Relaxed surfaces of Ba2ZnS3 (Pnma)

Miller indices refer to the conventional cell with roughly a = 8.8 Å, b = 4.3 Å, c = 17.0 Å. A slab's termination, or an adsorbate's site, needn't be the most stable one. Unless it was free, the lattice is the bulk crystal's, which may come from another functional.

A (001) slab (8 Ba, 12 S and 4 Zn atoms), relaxed in r2SCAN with the first 9 atoms held:
24
Lattice="4.2641 0 0 0 8.8475 0 0 0 31.5543" pbc="T T F"
Ba 3.198 6.625 13.557
S 3.198 3.265 14.03
S 1.066 0.077 14.552
Zn 3.198 1.196 15.115
Ba 1.066 3.697 16.439
S 3.198 6.012 16.716
S 3.198 1.588 17.432
Ba 1.066 8.121 17.709
Zn 3.198 5.62 19.034
Ba 3.198 0.729 8.136
S 1.066 7.307 8.172
S 1.066 2.818 8.82
Ba 3.198 5.124 9.155
Zn 1.066 7.64 10.478
S 3.198 8.764 11.109
S 1.066 5.577 11.554
Ba 1.066 2.247 12.03
S 1.066 4.547 19.639
S 3.198 7.713 20.097
Ba 3.198 2.153 20.583
Ba 1.066 6.837 22.101
S 1.066 1.213 22.559
S 3.198 4.503 23.119
Zn 1.066 3.35 23.172

A (101) slab (16 Ba, 24 S and 8 Zn atoms), relaxed in r2SCAN:
48
Lattice="4.2641 0 0 0 19.2345 0 0 0 33.5655" pbc="T T F"
Ba 3.198 8.819 8.29
S 1.066 10.741 9.199
S 1.066 7.003 9.469
S 1.066 14.733 10.543
Zn 1.066 8.993 10.813
Ba 3.198 12.348 11.036
Ba 3.198 16.923 10.962
Ba 3.198 5.761 11.475
S 3.198 9.094 11.942
S 3.198 2.899 12.133
S 1.066 18.82 12.169
Zn 3.198 0.722 12.79
Zn 1.066 14.599 12.867
S 1.066 12.333 13.435
S 3.198 15.59 13.688
S 1.066 6.168 13.809
Ba 1.066 2.921 14.394
Ba 1.066 9.308 14.526
Zn 3.198 6.114 15.074
S 3.198 0.605 15.179
Ba 1.066 17.628 15.253
Ba 3.198 13.161 15.698
S 3.198 4.253 16.433
S 3.198 8.047 16.374
S 1.066 14.981 17.133
S 1.066 11.187 17.191
Ba 1.066 6.073 17.868
Ba 3.198 1.606 18.312
S 1.066 18.629 18.387
Zn 1.066 13.12 18.492
Ba 3.198 9.926 19.039
Ba 3.198 16.313 19.172
S 3.198 13.067 19.757
S 1.066 3.645 19.878
S 3.198 6.901 20.131
Zn 3.198 4.636 20.699
Zn 1.066 18.512 20.775
S 3.198 0.414 21.396
S 1.066 16.335 21.433
S 1.066 10.14 21.623
Ba 1.066 13.473 22.091
Ba 1.066 6.886 22.53
Ba 1.066 2.311 22.604
Zn 3.198 10.241 22.752
S 3.198 4.502 23.022
S 3.198 12.231 24.097
S 3.198 8.493 24.366
Ba 1.066 10.415 25.276

A (110) slab (24 Ba, 36 S and 12 Zn atoms), relaxed in r2SCAN:
72
Lattice="9.8214 0 0 0 17.0788 0 0 0 28.206" pbc="T T F"
S 3.596 13.388 8.1
Zn 3.478 11.138 8.345
Ba 4.612 16.389 8.506
S 5.19 9.779 8.746
S 6.301 1.833 9.155
Ba 0.737 13.443 9.154
S 1.454 10.383 9.451
S 2.493 1.119 9.609
Ba 6.855 4.829 9.591
Zn 4.252 2.488 9.85
S 7.78 12.458 10.121
S 3.946 4.719 10.276
Ba 3.392 7.905 10.269
Ba 8.369 9.399 10.253
Zn 7.434 14.651 10.431
S 9.254 15.884 10.596
Ba 4.816 12.23 10.975
S 0.349 6.799 11.215
S 5.438 15.356 11.308
Ba 1.255 3.601 11.416
S 6.431 7.324 11.587
Zn 1.583 10.888 11.815
Ba 7.372 0.798 12.042
S 1.931 13.206 11.995
S 7.947 3.939 12.224
Ba 2.474 16.417 12.209
Zn 8.324 6.293 12.526
S 3.445 9.804 12.705
Ba 8.819 13.409 13.061
S 4.352 1.764 13.224
S 9.468 10.306 13.223
Ba 5.059 4.851 13.36
S 0.531 1.238 13.642
Zn 5.51 14.794 13.756
S 5.93 12.465 13.931
Ba 1.519 7.795 14.1
Ba 6.451 9.284 14.106
S 2.041 4.614 14.275
Zn 2.46 2.285 14.45
S 7.439 15.841 14.564
Ba 2.911 12.228 14.846
S 8.324 6.773 14.983
S 3.618 15.315 14.982
Ba 8.973 3.669 15.145
S 4.525 7.275 15.501
Zn 9.468 10.786 15.68
Ba 5.496 0.662 15.997
S 0.023 13.14 15.982
S 6.039 3.873 16.211
Ba 0.598 16.281 16.164
Zn 6.387 6.191 16.391
S 1.539 9.755 16.619
Ba 6.715 13.478 16.79
S 2.532 1.722 16.898
S 7.621 10.28 16.991
Ba 3.154 4.849 17.231
S 8.538 1.194 17.61
Zn 0.537 2.428 17.775
Ba 4.578 9.174 17.937
S 4.024 12.36 17.93
Ba 9.422 7.68 17.953
S 0.19 4.621 18.085
Zn 3.718 14.591 18.356
Ba 1.115 12.25 18.615
S 5.477 15.959 18.597
S 6.516 6.696 18.755
Ba 7.233 3.636 19.052
S 1.669 15.246 19.051
S 2.78 7.3 19.46
Ba 3.358 0.69 19.7
Zn 4.492 5.94 19.861
S 4.374 3.691 20.106

A (111) slab (24 Ba, 36 S and 12 Zn atoms), relaxed in r2SCAN with the first 30 atoms held:
72
Lattice="9.8214 0 0 1.8513 17.5055 0 0 0 27.9371" pbc="T T F"
Ba 6.57 13 11.648
S 2.433 1.718 11.918
Zn 10.133 6.824 12.018
Zn 3.391 11.525 12.171
S 11.092 16.631 12.272
Ba 6.954 5.348 12.542
S 7.294 16.004 12.681
S 5.255 10.27 12.81
S 3.745 13.749 12.846
Zn 4.296 2.579 13.032
S 3.943 4.877 13.374
S 1.458 10.661 13.448
Ba 3.391 8.017 13.808
Ba 10.555 13.818 13.8
Ba 4.297 16.772 13.799
Ba 7.376 0.733 14.138
Ba 1.117 3.688 14.137
Ba 8.282 9.488 14.129
S 10.215 6.844 14.489
S 7.73 12.628 14.563
Zn 7.377 14.927 14.905
S 7.928 3.757 15.091
S 6.418 7.236 15.127
S 4.379 1.502 15.256
Ba 4.719 12.157 15.395
S 0.581 0.875 15.665
Zn 8.281 5.981 15.766
Zn 1.54 10.682 15.919
S 9.24 15.788 16.019
Ba 5.102 4.505 16.289
Ba 8.196 14.04 8.053
S 4.111 2.6 8.312
S 7.001 11.262 8.733
Zn 5.099 12.418 8.836
S 5.378 14.702 8.922
S 9.34 16.705 9.08
Zn 5.621 3.562 9.582
S 5.706 5.762 9.749
S 3.218 11.537 9.742
Ba 4.578 0.225 9.979
Ba 5.449 8.777 10.07
Ba 2.496 14.621 10.13
Ba 2.767 4.756 10.307
Ba 9.201 1.649 10.49
Ba 10.263 10.159 10.45
S 9.544 13.403 10.731
S 2.214 7.718 10.932
Zn 9.192 15.759 11.196
S 9.727 4.548 11.395
S 8.265 8.132 11.408
S 6.284 2.323 11.591
S 5.389 15.182 16.346
S 3.408 9.373 16.529
S 1.946 12.957 16.542
Zn 2.48 1.746 16.741
S 9.459 9.787 17.005
S 2.129 4.103 17.206
Ba 2.471 15.857 17.448
Ba 1.41 7.346 17.487
Ba 8.906 12.75 17.63
Ba 9.177 2.885 17.807
Ba 6.224 8.729 17.867
Ba 7.095 17.28 17.958
S 8.454 5.968 18.195
S 5.966 11.744 18.189
Zn 6.052 13.943 18.355
S 2.332 0.801 18.858
S 6.295 2.804 19.015
Zn 6.573 5.087 19.101
S 4.672 6.243 19.204
S 7.562 14.906 19.625
Ba 3.477 3.465 19.884

A (102) slab (32 Ba, 48 S and 16 Zn atoms), relaxed in r2SCAN:
96
Lattice="8.5283 0 0 0 24.5926 0 0 0 29.7788" pbc="T T F"
S 5.323 4.068 8.201
S 3.217 19.454 9.56
Ba 3.345 5.738 9.747
Ba 7.311 5.738 9.739
Ba 7.449 14.065 9.905
Ba 3.177 14.226 10.047
Ba 1.073 1.619 10.148
Ba 5.343 1.789 10.114
S 1.059 23.221 10.234
S 5.36 23.252 10.226
S 1.059 7.888 10.289
S 5.329 7.931 10.436
S 1.087 12.035 10.359
S 5.28 12.029 10.356
S 0.963 16.386 10.6
S 5.397 16.368 10.603
Zn 3.281 17.737 10.934
Zn 7.451 17.117 11.28
Zn 3.227 23.466 11.295
Zn 7.457 23.497 11.331
Ba 5.289 20.391 11.549
S 1.065 4.406 11.596
Ba 3.17 9.875 11.588
Ba 7.476 9.87 11.594
Ba 1.143 20.333 11.559
S 5.335 4.447 11.909
S 3.178 1.146 12.132
S 7.504 1.176 12.15
Zn 1.059 6.698 12.26
Zn 5.335 6.721 12.419
Zn 1.048 12.649 12.596
Zn 5.327 12.63 12.592
S 7.451 13.892 13.013
S 3.185 13.897 13.058
S 7.442 18.408 13.101
S 3.219 18.292 13.206
S 3.21 22.06 13.194
S 7.476 22.082 13.21
S 3.16 7.095 13.515
S 7.5 7.107 13.529
S 1.055 10.716 13.873
S 5.322 10.7 13.869
Ba 3.172 3.815 13.998
Ba 7.497 3.825 13.989
Ba 1.079 16.227 13.988
Ba 5.308 16.181 13.987
Ba 1.076 24.245 14.049
Ba 5.343 24.259 14.044
Ba 3.189 12.208 15.73
Ba 7.45 12.194 15.735
Ba 1.093 8.046 15.781
Ba 5.295 8.036 15.79
Ba 3.185 20.226 15.791
Ba 7.485 20.272 15.792
S 3.209 1.145 15.906
S 7.47 1.161 15.91
S 5.293 4.754 16.25
S 1.104 4.765 16.263
S 1.054 14.393 16.585
S 5.316 14.371 16.568
S 1.045 18.161 16.572
S 5.35 18.045 16.678
S 1.079 22.556 16.721
S 5.341 22.562 16.766
Zn 3.217 23.804 17.183
Zn 7.466 23.823 17.187
Zn 7.457 5.14 17.36
Zn 3.205 5.162 17.519
S 1.086 10.715 17.646
S 5.289 10.685 17.629
S 7.458 7.414 17.87
Ba 1.094 1.986 18.191
Ba 5.317 1.991 18.184
S 3.199 7.454 18.183
Ba 3.121 16.121 18.219
Ba 7.503 16.063 18.23
Zn 5.336 12.957 18.447
Zn 1.037 12.987 18.484
Zn 5.342 19.336 18.499
Zn 0.984 18.717 18.845
S 3.301 20.067 19.179
S 7.395 20.086 19.176
S 7.464 3.93 19.342
S 3.177 24.419 19.42
S 7.512 24.424 19.423
S 3.205 3.973 19.49
S 3.205 13.232 19.545
Ba 3.191 10.242 19.63
S 7.432 13.201 19.553
Ba 7.45 10.072 19.665
Ba 1.087 22.227 19.732
Ba 5.344 22.388 19.874
Ba 0.919 6.122 20.031
Ba 5.481 6.123 20.04
S 1.047 17 20.219
S 7.469 7.792 21.578
